Relaxed structures: Pmn21 TaIrTe4(001) on Fm-3m Cu(111)

2 cells of TaIrTe4(001) on 18 of Cu(111), with [100] along [10-1]; the film is strained by +4.6% and −0.8% in the plane and −1.1% along its normal. The learned potential PET-MAD placed the film on the substrate, for up to three pairs of terminations. DFT then relaxed up to 6 Å on each side of the interface, with the rest of the substrate held and the rest of the film rigid, and the same atoms of each slab alone.

The interface (108 Cu, 8 Ir, 8 Ta and 32 Te atoms), relaxed in r2SCAN+rVV10:
156
Lattice="7.5718 0 0 0 13.1148 0 0 0 35.84" pbc="T T F"
Cu 1.262 0.724 6.542
Cu 3.786 0.724 6.542
Cu 6.31 0.724 6.542
Cu 0.001 2.909 6.542
Cu 2.524 2.909 6.542
Cu 5.048 2.909 6.542
Cu 1.262 5.095 6.542
Cu 3.786 5.095 6.542
Cu 6.31 5.095 6.542
Cu 0.001 7.281 6.542
Cu 2.524 7.281 6.542
Cu 5.048 7.281 6.542
Cu 1.262 9.467 6.542
Cu 3.786 9.467 6.542
Cu 6.31 9.467 6.542
Cu 0.001 11.653 6.542
Cu 2.524 11.653 6.542
Cu 5.048 11.653 6.542
Cu 0 1.452 8.569
Cu 2.524 1.452 8.569
Cu 5.048 1.452 8.569
Cu 1.262 3.638 8.569
Cu 3.786 3.638 8.569
Cu 6.31 3.638 8.569
Cu 0 5.823 8.569
Cu 2.524 5.823 8.569
Cu 5.048 5.823 8.569
Cu 1.262 8.009 8.569
Cu 3.786 8.009 8.569
Cu 6.31 8.009 8.569
Cu 0 10.195 8.569
Cu 2.524 10.195 8.569
Cu 5.048 10.195 8.569
Cu 1.262 12.381 8.569
Cu 3.786 12.381 8.569
Cu 6.31 12.381 8.569
Cu 0.005 0.002 10.602
Cu 2.529 0.002 10.602
Cu 5.053 0.002 10.602
Cu 1.267 2.188 10.602
Cu 3.791 2.188 10.602
Cu 6.315 2.188 10.602
Cu 0.005 4.374 10.602
Cu 2.529 4.374 10.602
Cu 5.053 4.374 10.602
Cu 1.267 6.559 10.602
Cu 3.791 6.559 10.602
Cu 6.315 6.559 10.602
Cu 0.005 8.745 10.602
Cu 2.529 8.745 10.602
Cu 5.053 8.745 10.602
Cu 1.267 10.931 10.602
Cu 3.791 10.931 10.602
Cu 6.315 10.931 10.602
Cu 6.313 0.722 12.647
Cu 0.006 2.913 12.64
Cu 2.533 2.906 12.629
Cu 5.054 2.908 12.639
Cu 1.264 5.106 12.645
Cu 3.796 5.102 12.644
Cu 1.281 9.471 12.642
Cu 6.313 9.468 12.631
Cu 0.008 11.667 12.647
Cu 1.278 0.723 12.651
Cu 3.792 0.721 12.66
Cu 6.318 5.107 12.657
Cu 0.005 7.289 12.651
Cu 2.53 7.286 12.652
Cu 5.057 7.284 12.654
Cu 3.788 9.47 12.652
Cu 2.534 11.662 12.658
Cu 5.056 11.664 12.652
Cu 0.009 10.18 14.648
Cu 0.009 1.425 14.676
Cu 2.541 1.428 14.718
Cu 5.063 1.425 14.711
Cu 1.275 3.621 14.654
Cu 3.792 3.613 14.661
Cu 6.312 3.621 14.677
Cu 0.012 5.841 14.73
Cu 2.532 5.816 14.695
Cu 5.053 5.82 14.725
Cu 1.275 7.998 14.712
Cu 3.793 7.997 14.71
Cu 6.314 7.998 14.712
Cu 2.532 10.188 14.703
Cu 5.062 10.182 14.672
Cu 1.282 12.37 14.728
Cu 6.317 12.362 14.711
Cu 3.799 12.377 14.752
Cu 1.276 2.136 16.677
Cu 3.816 2.136 16.728
Cu 6.338 2.15 16.696
Cu 2.536 4.338 16.672
Cu 5.042 4.345 16.698
Cu 0.012 4.367 16.657
Cu 0.004 8.69 16.711
Cu 2.535 8.721 16.734
Cu 5.06 8.707 16.727
Cu 1.263 10.9 16.713
Cu 3.804 10.918 16.72
Cu 6.33 10.874 16.688
Cu 0.003 13.075 16.748
Cu 1.302 6.527 16.803
Cu 3.778 6.528 16.765
Cu 6.304 6.524 16.821
Cu 5.098 13.08 16.823
Cu 2.531 13.087 16.852
Te 0.36 3.105 18.937
Te 0.368 9.941 19.019
Te 4.15 9.869 19.037
Te 4.141 3.241 19.08
Te 2.218 6.522 19.396
Te 6.084 6.519 19.444
Te 2.278 13.072 19.529
Te 6.018 13.076 19.501
Ir 6.042 10.669 20.833
Ir 0.363 1.23 20.895
Ir 4.152 1.245 20.901
Ta 2.113 3.895 20.872
Ta 6.182 3.892 20.872
Ir 2.26 10.664 20.854
Ta 4.146 8.025 20.956
Ta 0.369 8.117 20.973
Te 4.142 5.392 22.243
Te 0.362 11.959 22.17
Te 4.154 11.968 22.174
Te 0.367 5.524 22.315
Te 2.243 1.968 22.694
Te 6.056 1.972 22.7
Te 2.275 8.826 22.81
Te 6.025 8.838 22.799
Te 2.256 6.115 25.598
Te 6.042 6.115 25.598
Te 2.266 12.422 25.644
Te 6.052 12.422 25.644
Te 0.37 2.753 26.059
Te 4.156 2.753 26.059
Te 0.372 9.292 26.237
Te 4.158 9.292 26.237
Ta 2.26 1.192 27.516
Ta 6.046 1.192 27.516
Ta 0.364 5.392 27.465
Ta 4.15 5.392 27.465
Ir 0.374 11.717 27.455
Ir 4.16 11.717 27.455
Ir 2.263 7.995 27.567
Ir 6.049 7.995 27.567
Te 2.266 10.42 28.83
Te 6.052 10.42 28.83
Te 2.257 3.831 28.925
Te 6.043 3.831 28.925
Te 0.372 0.498 29.399
Te 4.158 0.498 29.399
Te 0.371 7.239 29.369
Te 4.157 7.239 29.369

The strained slab of Pmn21 TaIrTe4(001) alone (8 Ir, 8 Ta and 32 Te atoms), relaxed in r2SCAN+rVV10:
48
Lattice="7.5718 0 0 0 13.1148 0 0 0 24" pbc="T T F"
Te 0.411 3.259 6.712
Te 4.197 3.261 6.714
Te 0.411 10.041 6.847
Te 4.197 10.04 6.847
Te 2.303 6.666 7.234
Te 6.09 6.666 7.234
Te 2.304 0.108 7.337
Te 6.09 0.108 7.337
Ta 2.302 4.005 8.58
Ta 6.091 4.005 8.58
Ir 2.304 10.822 8.628
Ir 6.089 10.823 8.628
Ir 0.411 1.408 8.685
Ir 4.197 1.409 8.685
Ta 0.411 8.201 8.755
Ta 4.197 8.2 8.755
Te 0.411 12.124 9.959
Te 4.197 12.125 9.959
Te 0.41 5.54 10.079
Te 4.196 5.539 10.078
Te 2.303 2.161 10.483
Te 6.09 2.161 10.483
Te 2.304 8.972 10.605
Te 6.09 8.972 10.605
Te 2.295 6.155 13.368
Te 6.081 6.155 13.368
Te 2.305 12.463 13.415
Te 6.091 12.463 13.415
Te 0.409 2.794 13.829
Te 4.195 2.794 13.829
Te 0.411 9.333 14.007
Te 4.197 9.333 14.007
Ta 0.403 5.432 15.235
Ta 4.189 5.432 15.235
Ir 0.412 11.757 15.226
Ir 4.198 11.757 15.226
Ta 2.298 1.232 15.286
Ta 6.084 1.232 15.286
Ir 2.302 8.035 15.337
Ir 6.088 8.035 15.337
Te 2.305 10.46 16.6
Te 6.091 10.46 16.6
Te 2.296 3.871 16.696
Te 6.082 3.871 16.696
Te 0.41 7.279 17.139
Te 4.196 7.279 17.139
Te 0.411 0.538 17.169
Te 4.197 0.538 17.169
